Relaxed structures from a DFT study of HNEtMe adsorbed on Si0.5Ge0.5(100)-(2×1), with one H on each dimer atom

They can include metastable forms and reference structures, such as a clean host or a free molecule. Learned potentials proposed many of the starting structures, and made any amorphous part.

A slab (C3Ge28H33NSi28), relaxed in r2SCAN+rVV10 with the first 32 atoms held:
93
Lattice="11.0667 0 0 0 11.0667 0 0 0 32" pbc="T T F"
H 3.598 0.842 5.015
H 9.121 0.841 5.006
H 4.704 1.916 5.021
H 10.257 1.954 5.036
H 0.807 3.582 5.037
H 6.372 3.599 5.017
H 1.93 4.685 5.029
H 7.483 4.721 5.046
H 9.133 6.326 5.044
H 3.584 6.371 5
H 4.724 7.489 5.036
H 10.237 7.505 5.044
H 0.831 9.102 5.049
H 6.342 9.119 5.042
H 1.928 10.234 5.017
H 7.467 10.225 5.018
Ge 2.767 0 5.959
Ge 8.3 0 5.959
Si 0 2.767 5.959
Ge 5.533 2.767 5.959
Ge 2.767 5.533 5.959
Si 8.3 5.533 5.959
Si 0 8.3 5.959
Si 5.533 8.3 5.959
Si 1.383 1.383 7.343
Ge 6.917 1.383 7.343
Si 4.15 4.15 7.343
Ge 9.683 4.15 7.343
Si 1.383 6.917 7.343
Si 6.917 6.917 7.343
Ge 4.15 9.683 7.343
Ge 9.683 9.683 7.343
Si 2.725 2.807 8.676
Si 0.054 5.512 8.7
Ge 5.533 5.533 8.722
Ge 2.754 8.275 8.74
Si 8.258 8.305 8.689
Si 5.549 11.051 8.714
Ge 11.062 0.046 8.761
Ge 8.328 2.74 8.787
Ge 4.12 1.389 9.989
Ge 9.671 6.9 9.979
Si 1.368 4.128 10.137
Si 6.929 4.161 10.064
Si 1.395 9.698 10.05
Si 9.711 1.399 10.229
Ge 4.162 6.918 10.223
Ge 6.906 9.672 10.168
Si 8.289 5.541 11.345
Si 2.769 11.051 11.346
Ge 5.525 2.785 11.384
Ge 11.052 8.326 11.361
Si 0.035 2.762 11.577
Ge 2.73 5.49 11.622
Si 5.538 8.31 11.633
Ge 8.335 11.065 11.642
Si 1.464 1.284 12.804
Si 6.997 6.841 12.815
Si 4.082 9.777 12.834
Ge 6.821 1.443 12.947
Ge 9.632 4.237 12.851
Ge 1.285 6.988 12.926
Si 9.78 9.611 12.912
Ge 4.214 4.082 12.983
Si 4.983 0.457 14.119
Si 6.074 5.1 14.102
Si 10.522 6.052 14.131
Ge 8.794 7.781 14.11
Ge 2.265 8.878 14.12
Si 0.513 10.596 14.062
Ge 3.241 2.171 14.16
Ge 7.771 3.336 14.165
H 5.337 0.015 15.499
H 5.802 5.612 15.474
H 10.857 5.656 15.531
H 8.357 8.145 15.539
H 0.174 11.014 15.456
H 2.717 2.448 15.57
H 8.181 3.009 15.613
H 2.663 8.539 15.567
H 2.978 5.137 15.858
C 3.158 5.335 16.918
N 4.789 3.491 17.042
H 3.923 6.112 16.988
H 5.533 4.18 17.053
H 6.161 1.935 17.313
H 2.24 5.731 17.354
H 4.473 1.505 17.593
H 2.797 3.316 17.569
C 3.59 4.07 17.636
C 5.22 2.29 17.736
H 3.727 4.276 18.712
H 5.354 2.432 18.821

A slab (C3Ge28H33NSi28), relaxed in r2SCAN+rVV10 with the first 32 atoms held:
93
Lattice="11.0667 0 0 0 11.0667 0 0 0 32" pbc="T T F"
H 3.598 0.842 5.015
H 9.121 0.841 5.006
H 4.704 1.916 5.021
H 10.257 1.954 5.036
H 0.807 3.582 5.037
H 6.372 3.599 5.017
H 1.93 4.685 5.029
H 7.483 4.721 5.046
H 9.133 6.326 5.044
H 3.584 6.371 5
H 4.724 7.489 5.036
H 10.237 7.505 5.044
H 0.831 9.102 5.049
H 6.342 9.119 5.042
H 1.928 10.234 5.017
H 7.467 10.225 5.018
Ge 2.767 0 5.959
Ge 8.3 0 5.959
Si 0 2.767 5.959
Ge 5.533 2.767 5.959
Ge 2.767 5.533 5.959
Si 8.3 5.533 5.959
Si 0 8.3 5.959
Si 5.533 8.3 5.959
Si 1.383 1.383 7.343
Ge 6.917 1.383 7.343
Si 4.15 4.15 7.343
Ge 9.683 4.15 7.343
Si 1.383 6.917 7.343
Si 6.917 6.917 7.343
Ge 4.15 9.683 7.343
Ge 9.683 9.683 7.343
Si 2.728 2.807 8.676
Si 0.052 5.512 8.703
Ge 5.534 5.529 8.721
Ge 2.754 8.277 8.742
Si 8.258 8.306 8.687
Si 5.55 11.048 8.716
Ge 11.06 0.046 8.758
Ge 8.332 2.74 8.788
Ge 4.123 1.387 9.99
Ge 9.665 6.902 9.981
Si 1.39 9.701 10.049
Si 1.37 4.127 10.135
Si 6.932 4.16 10.064
Si 9.714 1.399 10.232
Ge 4.163 6.914 10.219
Ge 6.907 9.67 10.171
Si 8.281 5.548 11.348
Si 2.76 11.059 11.344
Ge 5.546 2.767 11.384
Ge 11.053 8.323 11.36
Si 0.036 2.767 11.578
Ge 2.733 5.487 11.619
Si 5.537 8.302 11.633
Ge 8.34 11.062 11.644
Si 1.456 1.288 12.82
Ge 9.623 4.237 12.837
Si 6.989 6.838 12.838
Si 4.074 9.773 12.81
Ge 1.286 6.984 12.925
Si 9.782 9.606 12.912
Ge 6.839 1.435 12.97
Ge 4.231 4.073 12.961
Si 4.984 0.436 14.101
Ge 3.261 2.167 14.147
Si 6.072 5.082 14.12
Si 10.52 6.045 14.124
Ge 8.798 7.78 14.117
Ge 2.269 8.877 14.113
Si 0.511 10.59 14.069
Ge 7.787 3.335 14.182
H 5.727 5.531 15.499
H 10.857 5.644 15.523
H 8.373 8.15 15.548
H 0.169 11.001 15.464
H 5.272 11.002 15.473
H 2.827 2.491 15.588
H 8.291 3.054 15.599
H 2.679 8.543 15.558
H 7.905 0.592 16.107
H 5.267 1.516 17.021
N 5.973 2.243 17.063
C 7.665 0.451 17.163
H 4.512 3.739 17.184
H 6.927 10.715 17.234
H 6.14 4.239 17.644
H 8.567 0.12 17.679
H 7.912 2.512 17.73
C 5.417 3.423 17.705
C 7.14 1.735 17.775
H 6.924 1.578 18.846
H 5.174 3.27 18.769

A slab (C3Ge28H33NSi28), relaxed in r2SCAN+rVV10 with the first 32 atoms held:
93
Lattice="11.0667 0 0 0 11.0667 0 0 0 32" pbc="T T F"
H 3.598 0.842 5.015
H 9.121 0.841 5.006
H 4.704 1.916 5.021
H 10.257 1.954 5.036
H 0.807 3.582 5.037
H 6.372 3.599 5.017
H 1.93 4.685 5.029
H 7.483 4.721 5.046
H 9.133 6.326 5.044
H 3.584 6.371 5
H 4.724 7.489 5.036
H 10.237 7.505 5.044
H 0.831 9.102 5.049
H 6.342 9.119 5.042
H 1.928 10.234 5.017
H 7.467 10.225 5.018
Ge 2.767 0 5.959
Ge 8.3 0 5.959
Si 0 2.767 5.959
Ge 5.533 2.767 5.959
Ge 2.767 5.533 5.959
Si 8.3 5.533 5.959
Si 0 8.3 5.959
Si 5.533 8.3 5.959
Si 1.383 1.383 7.343
Ge 6.917 1.383 7.343
Si 4.15 4.15 7.343
Ge 9.683 4.15 7.343
Si 1.383 6.917 7.343
Si 6.917 6.917 7.343
Ge 4.15 9.683 7.343
Ge 9.683 9.683 7.343
Si 2.725 2.808 8.675
Si 0.05 5.517 8.703
Ge 5.532 5.534 8.721
Ge 2.749 8.278 8.742
Si 8.259 8.304 8.69
Si 5.554 11.046 8.712
Ge 11.064 0.045 8.761
Ge 8.333 2.737 8.785
Ge 4.124 1.384 9.978
Ge 9.667 6.905 9.991
Si 1.367 4.133 10.133
Si 6.934 4.16 10.054
Si 1.391 9.699 10.06
Si 9.714 1.396 10.231
Ge 4.159 6.921 10.221
Ge 6.907 9.667 10.172
Si 8.28 5.538 11.347
Si 2.779 11.054 11.343
Ge 5.535 2.776 11.363
Ge 11.043 8.335 11.382
Si 0.036 2.769 11.572
Ge 2.725 5.498 11.62
Si 5.537 8.304 11.639
Ge 8.341 11.057 11.645
Si 1.467 1.29 12.792
Ge 9.633 4.24 12.848
Si 6.996 6.836 12.826
Si 4.082 9.775 12.838
Ge 6.828 1.44 12.934
Ge 4.226 4.08 12.945
Ge 1.28 6.992 12.94
Si 9.771 9.614 12.947
Si 4.992 0.46 14.109
Ge 3.253 2.178 14.133
Si 6.069 5.082 14.103
Si 10.515 6.051 14.142
Ge 8.784 7.775 14.136
Ge 2.26 8.889 14.129
Si 0.519 10.616 14.062
Ge 7.778 3.327 14.157
H 0.243 0.063 15.431
H 5.339 0.046 15.502
H 5.729 5.5 15.496
H 10.857 5.624 15.53
H 8.264 8.087 15.54
H 2.814 2.513 15.569
H 8.184 2.989 15.602
H 2.66 8.562 15.579
H 8.549 10.706 15.879
C 8.722 10.899 16.941
H 9.487 0.608 17.02
N 10.353 9.058 17.076
H 0.027 9.751 17.094
H 7.801 0.229 17.371
H 0.664 7.509 17.361
H 10.043 7.071 17.631
H 8.355 8.877 17.578
C 9.146 9.631 17.657
C 10.786 7.86 17.776
H 9.269 9.832 18.737
H 10.911 8.005 18.862

A slab (C3Ge28H33NSi28), relaxed in r2SCAN+rVV10 with the first 32 atoms held:
93
Lattice="11.0667 0 0 0 11.0667 0 0 0 32" pbc="T T F"
H 3.598 0.842 5.015
H 9.121 0.841 5.006
H 4.704 1.916 5.021
H 10.257 1.954 5.036
H 0.807 3.582 5.037
H 6.372 3.599 5.017
H 1.93 4.685 5.029
H 7.483 4.721 5.046
H 9.133 6.326 5.044
H 3.584 6.371 5
H 4.724 7.489 5.036
H 10.237 7.505 5.044
H 0.831 9.102 5.049
H 6.342 9.119 5.042
H 1.928 10.234 5.017
H 7.467 10.225 5.018
Ge 2.767 0 5.959
Ge 8.3 0 5.959
Si 0 2.767 5.959
Ge 5.533 2.767 5.959
Ge 2.767 5.533 5.959
Si 8.3 5.533 5.959
Si 0 8.3 5.959
Si 5.533 8.3 5.959
Si 1.383 1.383 7.343
Ge 6.917 1.383 7.343
Si 4.15 4.15 7.343
Ge 9.683 4.15 7.343
Si 1.383 6.917 7.343
Si 6.917 6.917 7.343
Ge 4.15 9.683 7.343
Ge 9.683 9.683 7.343
Si 2.741 2.802 8.675
Si 0.028 5.521 8.704
Ge 5.537 5.531 8.72
Ge 2.76 8.274 8.734
Si 8.261 8.292 8.693
Si 5.543 11.06 8.714
Ge 11.058 0.05 8.756
Ge 8.331 2.741 8.793
Ge 4.15 1.412 10.024
Ge 9.629 6.874 10.031
Si 1.4 9.7 10.032
Si 1.353 4.118 10.093
Si 6.932 4.169 10.071
Ge 6.918 9.686 10.142
Si 9.71 1.393 10.234
Ge 4.172 6.92 10.217
Ge 11.06 8.322 11.338
Si 2.772 11.053 11.334
Ge 5.612 2.772 11.438
Si 8.261 5.487 11.441
Ge 8.309 0.007 11.644
Si 0.032 2.783 11.555
Ge 2.698 5.484 11.56
Si 5.553 8.34 11.61
Si 1.43 1.271 12.77
Si 4.091 9.79 12.822
Ge 4.155 4.041 12.908
Ge 9.604 4.137 12.909
Si 6.984 6.889 12.867
Ge 1.293 6.984 12.9
Si 9.783 9.612 12.868
Ge 6.941 1.507 13.049
Si 0.496 10.592 14.046
Si 5.028 0.469 14.082
Ge 3.218 2.123 14.109
Si 5.305 5.763 14.085
Si 10.548 6.001 14.085
Ge 8.868 7.772 14.101
Ge 2.26 8.889 14.091
H 4.239 6.77 14.371
Ge 8.027 3.175 14.538
H 9.029 2.173 15.218
H 0.162 11.005 15.442
H 5.279 0.05 15.5
H 2.749 2.452 15.541
H 10.893 5.678 15.506
H 8.556 8.193 15.545
H 2.654 8.55 15.547
H 5.708 8.211 15.588
H 5.446 3.319 15.801
N 5.687 5.41 15.941
H 6.708 5.267 15.977
H 3.993 4.219 16.318
C 5.073 4.139 16.411
C 5.892 7.85 16.601
H 4.159 6.577 16.74
H 6.968 7.811 16.764
C 5.242 6.515 16.859
H 5.469 8.582 17.29
H 5.349 3.973 17.453
H 5.45 6.175 17.877
